Relaxed structures from a DFT study of the aqueous cleavage of the Hf-O bond of Hf(OH)3-OZr(OH)3 (a cluster model of doped or mixed HfO2) by OH⁻; 3 further explicit waters, hydrolysis

They can include metastable forms and fragments. Learned potentials proposed many of the starting structures.

The reactants' complex (13 H, 1 Hf, 11 O and 1 Zr atoms, charge -1, singlet), relaxed in B3LYP-D4 in a continuum of water:
26
pbc="F F F"
O 1.866 -3.567 0.918
Zr 0.57 -2.065 0.78
O 1.253 -1.46 -1.098
O 1.207 -0.976 2.32
O -0.889 -0.458 0.401
Hf -0.745 1.713 0.243
O 0.368 1.558 2.01
O -2.493 2.174 1.169
O -1.666 1.376 -1.609
O -1.051 -3.27 1.037
O -0.163 3.62 -0.172
O 1.233 1.161 -0.873
O -0.814 -0.882 -2.902
H 2.414 -4.328 0.701
H 2.032 -1.901 -1.467
H 0.932 -0.017 2.301
H 1.046 2.214 2.219
H -2.525 2.364 2.117
H -1.78 2.123 -2.214
H -1.922 -2.876 1.189
H -1.636 -0.787 -0.123
H 0.606 3.864 -0.704
H 1.338 0.169 -1.014
H 2.045 1.458 -0.435
H -0.073 -1.152 -2.315
H -1.152 -0.054 -2.476

The products' complex (13 H, 1 Hf, 11 O and 1 Zr atoms, charge -1, singlet), relaxed in B3LYP-D4 in a continuum of water:
26
pbc="F F F"
O -1.655 -1.605 0.907
Zr -1.542 0.046 2.012
O -3.501 0.636 1.921
O 0.563 -0.054 2.215
O -1.068 1.791 0.943
Hf 1.28 -0.428 -1.949
O 1.98 -2.277 -2.406
O -0.707 -0.91 -1.531
O 3.072 0.56 -2.11
O -1.661 -0.275 4.034
O 0.765 0.108 -3.851
O 1.737 -1.065 0.192
O 0.707 1.484 -0.876
H -1.31 -1.461 -0.018
H -3.925 1.476 2.142
H 1.082 0.684 2.564
H 2.304 -2.926 -1.769
H -1.43 -0.355 -1.854
H 3.253 1.504 -2.015
H -2.523 -0.163 4.459
H -1.818 2.322 0.639
H -0.097 -0.144 -4.211
H 1.829 -2.012 0.371
H 1.273 -0.648 1.014
H 1.412 2.112 -0.663
H -0.021 1.601 -0.161
